Relaxed surfaces of NiO (Fm-3m)

Miller indices refer to the conventional cell with roughly a = 4.2 Å. A slab's termination, or an adsorbate's site, needn't be the most stable one. Unless it was free, the lattice is the bulk crystal's, which may come from another functional.

A (311) slab with OH added as an adsorbate (1 H, 12 Ni and 13 O atoms, net moment 1 μB), relaxed in r2SCAN with the first 13 atoms held:
26
Lattice="5.0864 0 0 -1.7081 5.6422 0 0 0 21.5201" pbc="T T F"
Ni 0.34 0.079 5.98
O 0.111 4.694 6.436
O 0.945 1.779 6.464
Ni 1.625 3.546 6.999
Ni 2.568 0.801 7.075
O 2.546 5.362 7.505
O 3.325 2.568 7.681
Ni -0.012 1.588 8.227
Ni -0.84 4.319 8.224
O 1.705 0.482 8.91
O 0.842 3.36 8.909
Ni 2.543 2.31 9.51
Ni 1.689 5.131 9.51
O 4.253 1.269 10.115
O 3.393 4.135 10.064
Ni 0.818 0.284 10.776
Ni -0.021 3.034 10.794
O 1.77 2.137 11.355
O 0.907 4.786 11.424
Ni 2.513 3.824 11.926
Ni 3.388 1.042 12.178
O 4.038 2.962 12.518
O 3.261 5.437 12.453
Ni -0.192 4.623 13.145
O 2.507 0.425 13.863
H 1.936 1.094 14.254

A (311) slab (12 Ni and 12 O atoms), relaxed in r2SCAN with the first 13 atoms held:
24
Lattice="5.0864 0 0 -1.7081 5.6422 0 0 0 21.5201" pbc="T T F"
Ni 0.34 0.079 5.98
O 0.111 4.694 6.436
O 0.945 1.779 6.464
Ni 1.625 3.546 6.999
Ni 2.568 0.801 7.075
O 2.546 5.362 7.505
O 3.325 2.568 7.681
Ni -0.012 1.588 8.227
Ni -0.84 4.319 8.224
O 1.705 0.482 8.91
O 0.842 3.36 8.909
Ni 2.543 2.31 9.51
Ni 1.689 5.131 9.51
O 4.246 1.259 10.112
O 3.383 4.136 10.111
Ni 0.845 0.3 10.797
Ni 0.017 3.031 10.795
O 1.766 2.051 11.341
O 0.837 4.897 11.515
Ni 2.525 3.817 11.947
Ni 3.469 1.074 12.023
O 4.15 2.839 12.562
O 3.273 5.569 12.587
Ni -0.334 4.541 13.041

A (311) slab (12 Ni and 12 O atoms), relaxed in HSE06+D4 with the first 13 atoms held:
24
Lattice="5.0864 0 0 -1.7081 5.6422 0 0 0 21.5201" pbc="T T F"
Ni 0.34 0.079 5.98
O 0.111 4.694 6.436
O 0.945 1.779 6.464
Ni 1.625 3.546 6.999
Ni 2.568 0.801 7.075
O 2.546 5.362 7.505
O 3.325 2.568 7.681
Ni -0.012 1.588 8.227
Ni -0.84 4.319 8.224
O 1.705 0.482 8.91
O 0.842 3.36 8.909
Ni 2.543 2.31 9.51
Ni 1.689 5.131 9.51
O 4.245 1.257 10.106
O 3.38 4.139 10.106
Ni 0.837 0.3 10.791
Ni 0.008 3.031 10.788
O 1.753 2.049 11.34
O 0.82 4.894 11.538
Ni 2.511 3.813 11.928
Ni 3.46 1.076 12.016
O 4.134 2.843 12.571
O 3.254 5.558 12.603
Ni -0.359 4.537 13.043

A (311) slab with OH added as an adsorbate (1 H, 12 Ni and 13 O atoms, net moment 1 μB), relaxed in HSE06+D4 with the first 13 atoms held:
26
Lattice="5.0864 0 0 -1.7081 5.6422 0 0 0 21.5201" pbc="T T F"
Ni 0.34 0.079 5.98
O 0.111 4.694 6.436
O 0.945 1.779 6.464
Ni 1.625 3.546 6.999
Ni 2.568 0.801 7.075
O 2.546 5.362 7.505
O 3.325 2.568 7.681
Ni -0.012 1.588 8.227
Ni -0.84 4.319 8.224
O 1.705 0.482 8.91
O 0.842 3.36 8.909
Ni 2.543 2.31 9.51
Ni 1.689 5.131 9.51
O 4.251 1.267 10.113
O 3.382 4.13 10.078
Ni 0.821 0.285 10.756
Ni -0.019 3.033 10.788
O 1.77 2.151 11.372
O 0.914 4.772 11.439
Ni 2.523 3.823 11.899
Ni 3.382 1.04 12.183
O 3.249 5.418 12.441
O 4.016 2.968 12.527
Ni -0.214 4.634 13.152
O 2.524 0.397 13.887
H 2.011 1.055 14.358
